Relaxed surfaces of UZn2Au4 (I4/mmm)

Miller indices refer to the conventional cell with roughly a = 6.9 Å, c = 5.3 Å. A slab's termination, or an adsorbate's site, needn't be the most stable one. Unless it was free, the lattice is the bulk crystal's, which may come from another functional.

A (101) slab (8 Au, 2 U and 4 Zn atoms), relaxed in RPBE:
14
Lattice="5.6771 0 0 -1.276 5.5318 0 0 0 22.2998" pbc="T T F"
Au 2.641 0.627 7.682
Au 4.384 2.818 7.682
Zn 1.405 3.399 7.772
U -1.239 5.503 9.059
Zn 2.802 2.287 10.042
Au -0.008 2.722 10.309
Au 1.747 4.928 10.309
Au 1.265 0.794 11.991
Au 3.912 4.121 11.991
Zn 4.132 1.229 12.258
U 1.22 3.546 13.241
Zn 5.529 0.118 14.528
Au 2.551 0.698 14.618
Au 4.294 2.89 14.618

A (101) slab with H added as an adsorbate (8 Au, 1 H, 2 U and 4 Zn atoms, net moment 0.2 μB), relaxed in RPBE with the first 7 atoms held:
15
Lattice="5.6771 0 0 -1.276 5.5318 0 0 0 22.2998" pbc="T T F"
Au 2.641 0.627 6.432
Au 4.384 2.818 6.432
Zn 1.405 3.399 6.522
U -1.239 5.503 7.809
Zn 2.802 2.287 8.792
Au -0.008 2.722 9.059
Au 1.747 4.928 9.059
Au 3.958 4.21 10.709
Au 1.351 0.844 10.802
Zn 4.132 1.255 10.936
U 1.275 3.566 12.031
Zn 5.551 0.124 13.141
Au 4.222 2.853 13.213
Au 2.629 0.619 13.49
H 1.194 4.591 14.22

A (101) slab with H added as an adsorbate (8 Au, 1 H, 2 U and 4 Zn atoms, net moment 0.2 μB), relaxed in RPBE with the first 7 atoms held:
15
Lattice="5.6771 0 0 -1.276 5.5318 0 0 0 22.2998" pbc="T T F"
Au 2.641 0.627 6.432
Au 4.384 2.818 6.432
Zn 1.405 3.399 6.522
U -1.239 5.503 7.809
Zn 2.802 2.287 8.792
Au -0.008 2.722 9.059
Au 1.747 4.928 9.059
Au 1.269 0.799 10.716
Au 3.908 4.116 10.716
Zn 4.148 1.217 10.963
U 1.232 3.536 12.07
Zn 5.493 0.147 13.176
Au 2.487 0.734 13.317
Au 4.245 2.944 13.317
H 2.37 2.631 13.923

A (101) slab with CO added as an adsorbate (8 Au, 1 C, 1 O, 2 U and 4 Zn atoms, net moment 0.2 μB), relaxed in RPBE with the first 7 atoms held:
16
Lattice="5.6771 0 0 -1.276 5.5318 0 0 0 22.2998" pbc="T T F"
Au 2.641 0.627 6.432
Au 4.384 2.818 6.432
Zn 1.405 3.399 6.522
U -1.239 5.503 7.809
Zn 2.802 2.287 8.792
Au -0.008 2.722 9.059
Au 1.747 4.928 9.059
Au 1.275 0.788 10.73
Au 3.92 4.113 10.731
Zn 4.132 1.229 10.965
U 1.268 3.509 12.099
Zn 5.521 0.125 13.162
Au 2.548 0.704 13.338
Au 4.289 2.891 13.338
C 1.304 3.481 14.565
O 1.316 3.469 15.727
